Relaxed point defects in Zr2AlN (P63/mmc)

Each is one defect in a periodic cell, named by the atoms that it adds and removes. Nearby atoms may have rearranged, and its site needn't be the most stable one. Unless it was free, the lattice is the bulk crystal's, which may come from another functional.

One interstitial N atom (Al18N19Zr36), relaxed in r2SCAN with the lattice free:
73
Lattice="4.8756 8.4448 0 4.8756 -8.4448 0 0 0 -14.3658" pbc="T T T"
N 4.871 -2.817 -14.362
N 3.246 -0.003 -14.362
N 6.496 -0.003 -14.362
N 4.871 2.818 -14.361
N 3.25 5.625 -14.361
N 6.492 5.625 -14.361
Zr 4.871 -4.708 -13.12
Zr 3.249 -1.877 -13.085
Zr 6.493 -1.877 -13.085
Zr 1.609 0.943 -13.12
Zr 4.871 0.932 -13.085
Zr 8.133 0.943 -13.12
Zr 3.244 3.75 -13.09
Zr 6.498 3.75 -13.09
Zr 4.871 6.568 -13.09
Al 4.871 -6.571 -10.785
Al 3.268 -3.784 -10.785
Al 6.474 -3.784 -10.785
Al 1.608 -0.907 -10.785
Al 4.871 -0.941 -10.785
Al 8.135 -0.907 -10.785
Al 3.21 1.869 -10.785
Al 6.532 1.869 -10.785
Al 4.871 4.689 -10.785
Zr 3.249 -1.877 -8.485
Zr 6.493 -1.877 -8.485
Zr 4.871 0.932 -8.485
Zr 3.244 3.75 -8.479
Zr 6.498 3.75 -8.479
Zr 4.871 6.568 -8.479
Zr 4.871 -4.708 -8.45
Zr 1.609 0.943 -8.45
Zr 8.133 0.943 -8.45
N 6.492 -5.635 -7.182
N 4.871 -2.817 -7.207
N 3.246 -0.003 -7.207
N 6.496 -0.003 -7.207
N 9.747 0.003 -7.182
N 4.871 2.818 -7.208
N 8.126 2.81 -7.182
N 3.25 5.625 -7.208
N 6.492 5.625 -7.208
Zr 3.244 -3.75 -5.93
Zr 6.498 -3.75 -5.93
Zr 1.625 -0.945 -5.93
Zr 4.871 -0.941 -5.921
Zr 8.117 -0.945 -5.93
Zr 3.252 1.873 -5.93
Zr 6.49 1.873 -5.93
Zr 4.871 4.689 -5.926
Zr 4.871 -6.57 -5.777
N 4.871 -6.57 -3.602
Al 4.871 -4.606 -3.602
Al 3.261 -1.87 -3.602
Al 6.481 -1.87 -3.602
Al 1.696 0.892 -3.602
Al 4.871 0.919 -3.602
Al 8.046 0.892 -3.602
Al 3.244 3.75 -3.602
Al 6.498 3.75 -3.602
Al 4.871 6.568 -3.602
Zr 4.871 -6.57 -1.427
Zr 3.244 -3.75 -1.273
Zr 6.498 -3.75 -1.273
Zr 1.625 -0.945 -1.273
Zr 4.871 -0.941 -1.282
Zr 8.117 -0.945 -1.273
Zr 3.252 1.873 -1.273
Zr 6.49 1.873 -1.273
Zr 4.871 4.689 -1.278
N 6.492 -5.635 -0.021
N 9.747 0.003 -0.021
N 8.126 2.81 -0.021
